Relaxed structures from a DFT study of a free-standing 2.33 nm thick (100) film of TiN (Fm-3m); 11 atomic layers

They can include metastable forms, forms that only their symmetry keeps from distorting, and reference structures, such as a clean host or a free molecule. Many lattices were held, and may come from another functional.

A film (11 N and 11 Ti atoms), relaxed in PBEsol:
22
Lattice="2.9943 0 0 0 2.9943 0 0 0 36.2" pbc="T T F"
N 1.497 1.497 7.54
Ti 0 0 7.71
N 0 0 9.684
Ti 1.497 1.497 9.71
Ti 0 0 11.782
N 1.497 1.497 11.807
N 0 0 13.883
Ti 1.497 1.497 13.912
Ti 0 0 15.985
N 1.497 1.497 16.007
N 0 0 18.1
Ti 1.497 1.497 18.1
Ti 0 0 20.215
N 1.497 1.497 20.193
N 0 0 22.317
Ti 1.497 1.497 22.288
Ti 0 0 24.418
N 1.497 1.497 24.393
N 0 0 26.516
Ti 1.497 1.497 26.49
Ti 0 0 28.49
N 1.497 1.497 28.66

A film (11 N and 11 Ti atoms), relaxed in r2SCAN:
22
Lattice="2.9943 0 0 0 2.9943 0 0 0 36.2" pbc="T T F"
N 1.497 1.497 7.454
Ti 0 0 7.625
N 0 0 9.619
Ti 1.497 1.497 9.642
Ti 0 0 11.731
N 1.497 1.497 11.761
N 0 0 13.853
Ti 1.497 1.497 13.886
Ti 0 0 15.973
N 1.497 1.497 15.994
N 0 0 18.1
Ti 1.497 1.497 18.1
Ti 0 0 20.227
N 1.497 1.497 20.206
N 0 0 22.347
Ti 1.497 1.497 22.314
N 1.497 1.497 24.439
Ti 0 0 24.469
N 0 0 26.581
Ti 1.497 1.497 26.558
Ti 0 0 28.575
N 1.497 1.497 28.746
